Relaxed surfaces of Ni3Pd4Mg (P4/mmm)

Miller indices refer to the conventional cell with roughly a = 3.8 Å, c = 14.6 Å. A slab's termination, or an adsorbate's site, needn't be the most stable one. Unless it was free, the lattice is the bulk crystal's, which may come from another functional.

A (001) slab (2 Mg, 6 Ni and 8 Pd atoms, net moment 4.4 μB), relaxed in PBEsol with the first 8 atoms held:
16
Lattice="3.8112 0 0 0 3.8112 0 0 0 26.8432" pbc="T T F"
Pd 1.906 0 11.208
Pd 0 1.906 11.208
Ni 0 0 12.955
Ni 1.906 1.906 12.961
Ni 1.906 0 14.424
Ni 0 1.906 14.424
Ni 0 0 15.894
Ni 1.906 1.906 15.888
Pd 1.906 0 7.208
Pd 0 1.906 7.208
Mg 0 0 9.156
Pd 1.906 1.906 9.192
Pd 1.906 0 17.643
Pd 0 1.906 17.643
Pd 1.906 1.906 19.6
Mg 0 0 19.705

A (001) slab (2 Mg, 6 Ni and 8 Pd atoms, net moment 4.7 μB), relaxed in PBEsol with the first 6 atoms held:
16
Lattice="3.8112 0 0 0 3.8112 0 0 0 26.8241" pbc="T T F"
Mg 0 0 11.189
Pd 1.906 1.906 11.207
Pd 1.906 0 13.232
Pd 0 1.906 13.232
Ni 0 0 14.978
Ni 1.906 1.906 14.985
Mg 0 0 7.125
Pd 1.906 1.906 7.21
Pd 1.906 0 9.175
Pd 0 1.906 9.175
Ni 1.906 0 16.46
Ni 0 1.906 16.46
Ni 0 0 17.925
Ni 1.906 1.906 17.928
Pd 1.906 0 19.638
Pd 0 1.906 19.638

A (114) slab (10 Mg, 30 Ni and 40 Pd atoms, net moment 24.6 μB), relaxed in PBEsol:
80
Lattice="5.3898 0 0 0 18.091 0 0 0 23.4729" pbc="T T F"
Mg 0 4.096 7.162
Pd 2.695 4.082 7.216
Pd 1.347 6.549 7.227
Pd 4.042 6.549 7.227
Pd 1.359 1.633 7.255
Pd 4.031 1.633 7.255
Mg 2.695 9.008 7.259
Pd 0 8.992 7.353
Ni 0 17.501 7.548
Ni 2.695 17.509 7.535
Pd 1.339 11.455 7.553
Pd 4.051 11.455 7.553
Ni 2.695 13.564 7.838
Ni 1.368 15.535 7.761
Ni 4.022 15.535 7.761
Ni 0 13.586 7.851
Pd 1.343 4.967 9.447
Pd 4.047 4.967 9.447
Pd 1.347 0.167 9.543
Pd 4.043 0.167 9.543
Pd 0 2.573 9.464
Mg 2.695 2.582 9.464
Mg 0 7.358 9.458
Pd 2.695 7.4 9.469
Pd 1.35 9.801 9.62
Pd 4.04 9.801 9.62
Ni 0 16.027 9.638
Ni 2.695 11.992 9.747
Ni 2.695 16.031 9.66
Ni 0 12.001 9.76
Ni 1.355 14.015 9.781
Ni 4.035 14.015 9.781
Pd 1.347 3.425 11.736
Pd 4.042 3.425 11.736
Pd 0 5.814 11.701
Mg 2.695 5.796 11.687
Pd 1.35 8.228 11.747
Pd 4.039 8.228 11.747
Ni 0 10.446 11.746
Ni 2.695 10.447 11.749
Ni 1.347 12.471 11.736
Ni 4.042 12.471 11.736
Ni 0 14.495 11.724
Ni 2.695 14.496 11.727
Pd 1.345 16.714 11.726
Pd 4.045 16.714 11.726
Pd 2.695 1.037 11.772
Mg 0 1.055 11.786
Ni 1.34 10.927 13.692
Ni 4.05 10.927 13.692
Ni 0 12.949 13.726
Ni 2.695 12.94 13.712
Ni 0 8.911 13.813
Ni 2.695 8.915 13.835
Pd 1.348 6.684 13.93
Pd 4.042 6.684 13.93
Pd 1.345 15.141 13.853
Pd 4.045 15.141 13.853
Pd 1.352 1.884 14.026
Pd 4.038 1.884 14.026
Mg 0 4.269 14.009
Pd 2.695 4.278 14.009
Pd 0 17.542 14.004
Mg 2.695 17.584 14.015
Ni 0 11.378 15.635
Ni 2.695 11.356 15.622
Ni 1.327 9.407 15.712
Ni 4.062 9.407 15.712
Ni 0 7.433 15.937
Ni 2.695 7.44 15.925
Pd 1.356 13.487 15.92
Pd 4.034 13.487 15.92
Pd 2.695 15.95 16.119
Pd 1.347 0.302 16.246
Pd 4.042 0.302 16.246
Pd 1.336 5.218 16.218
Pd 4.053 5.218 16.218
Mg 0 15.933 16.214
Pd 0 2.768 16.257
Mg 2.695 2.755 16.311

A (113) slab (10 Mg, 30 Ni and 40 Pd atoms, net moment 24.7 μB), relaxed in PBEsol:
80
Lattice="5.3898 0 0 2.6949 16.6267 0 0 0 26.0943" pbc="T T F"
Ni 4.041 16.051 7.671
Mg 2.698 9.452 7.922
Pd 4.048 11.995 7.942
Pd 5.391 9.441 7.993
Pd 6.728 11.998 7.954
Ni 2.673 14.156 8.017
Ni 5.419 14.173 8.024
Pd 4.04 6.95 8.167
Pd 1.344 6.956 8.169
Mg 5.39 4.49 8.416
Pd 2.677 4.478 8.469
Pd 1.35 1.958 8.704
Pd 4.025 2.084 8.79
Ni 5.535 16.491 9.308
Ni 7.935 16.493 9.305
Ni 6.747 14.549 9.924
Ni 4.035 14.667 9.877
Pd 4.044 10.436 10.149
Pd 6.741 10.461 10.148
Ni 2.724 12.625 10.077
Ni 5.363 12.635 10.09
Pd 2.695 8.04 10.283
Mg 5.387 7.997 10.269
Pd 1.343 5.632 10.582
Pd 4.048 5.621 10.574
Pd 5.412 3.237 10.863
Mg 2.692 3.252 10.873
Pd 1.352 0.825 11.186
Pd 4.045 0.885 11.273
Ni 2.68 15.326 11.723
Ni 5.407 15.321 11.715
Ni 4.04 13.339 11.986
Ni 6.742 13.313 11.991
Ni 2.702 11.317 12.204
Ni 5.385 11.321 12.217
Pd 4.041 9.099 12.448
Pd 6.736 9.105 12.424
Mg 2.707 6.718 12.722
Pd 5.384 6.737 12.73
Pd 1.354 4.387 13.049
Pd 4.048 4.378 13.046
Pd 2.689 2.027 13.364
Mg 5.402 2.046 13.372
Pd 4.041 16.292 13.646
Pd 6.736 16.286 13.671
Ni 2.702 14.074 13.89
Ni 5.385 14.07 13.878
Ni 4.04 12.052 14.108
Ni 6.742 12.078 14.104
Ni 2.68 10.065 14.371
Ni 5.407 10.07 14.379
Pd 1.35 7.88 14.821
Pd 4.047 7.94 14.908
Pd 2.717 5.527 15.231
Mg 5.387 5.512 15.222
Pd 1.354 3.144 15.521
Pd 4.038 3.132 15.512
Pd 5.389 0.725 15.811
Mg 2.693 0.767 15.825
Pd 6.741 14.93 15.947
Pd 4.044 14.955 15.945
Ni 2.724 12.767 16.017
Ni 5.363 12.756 16.004
Ni 4.035 10.725 16.217
Ni 6.747 10.842 16.17
Ni 2.545 8.898 16.789
Ni 5.535 8.9 16.787
Pd 1.33 6.68 17.304
Pd 4.044 6.806 17.391
Pd 5.372 4.286 17.625
Mg 2.695 4.274 17.678
Pd 1.345 1.815 17.927
Pd 4.039 1.809 17.925
Ni 2.673 11.235 18.077
Ni 5.419 11.218 18.07
Pd 6.728 13.394 18.14
Pd 5.391 15.95 18.101
Pd 4.048 13.396 18.152
Mg 2.698 15.939 18.172
Ni 4.041 9.34 18.423

A (100) slab (6 Mg, 18 Ni and 24 Pd atoms, net moment 14.4 μB), relaxed in PBEsol with the first 16 atoms held:
48
Lattice="3.8112 0 0 0 14.5288 0 0 0 23.8479" pbc="T T F"
Ni 1.906 0 10.971
Ni 0 1.47 10.971
Pd 1.906 3.216 10.971
Mg 0 5.259 10.971
Pd 1.906 7.264 10.971
Mg 0 9.27 10.971
Pd 1.906 11.313 10.971
Ni 0 13.059 10.971
Ni 0 0 12.877
Ni 1.906 1.463 12.877
Pd 0 3.216 12.877
Pd 1.906 5.241 12.877
Pd 0 7.264 12.877
Pd 1.906 9.288 12.877
Pd 0 11.313 12.877
Ni 1.906 13.065 12.877
Pd 1.906 3.082 7.11
Mg 0 5.219 7.074
Pd 1.906 7.264 7.126
Mg 0 9.31 7.074
Pd 1.906 11.447 7.11
Ni 1.906 0 7.296
Ni 0 1.372 7.321
Ni 0 13.157 7.321
Pd 0 3.242 9.031
Pd 1.906 5.222 8.98
Pd 0 7.264 9.018
Pd 1.906 9.307 8.98
Pd 0 11.287 9.031
Ni 1.906 1.491 9.108
Ni 1.906 13.038 9.108
Ni 0 0 9.185
Ni 1.906 0 14.693
Ni 0 1.526 14.751
Pd 1.906 3.266 14.796
Pd 1.906 7.264 14.825
Pd 1.906 11.263 14.796
Ni 0 13.003 14.751
Mg 0 5.274 14.853
Mg 0 9.255 14.853
Ni 0 0 16.508
Ni 1.906 1.437 16.514
Ni 1.906 13.092 16.514
Pd 0 3.169 16.729
Pd 1.906 5.229 16.728
Pd 0 7.264 16.746
Pd 1.906 9.3 16.728
Pd 0 11.36 16.729
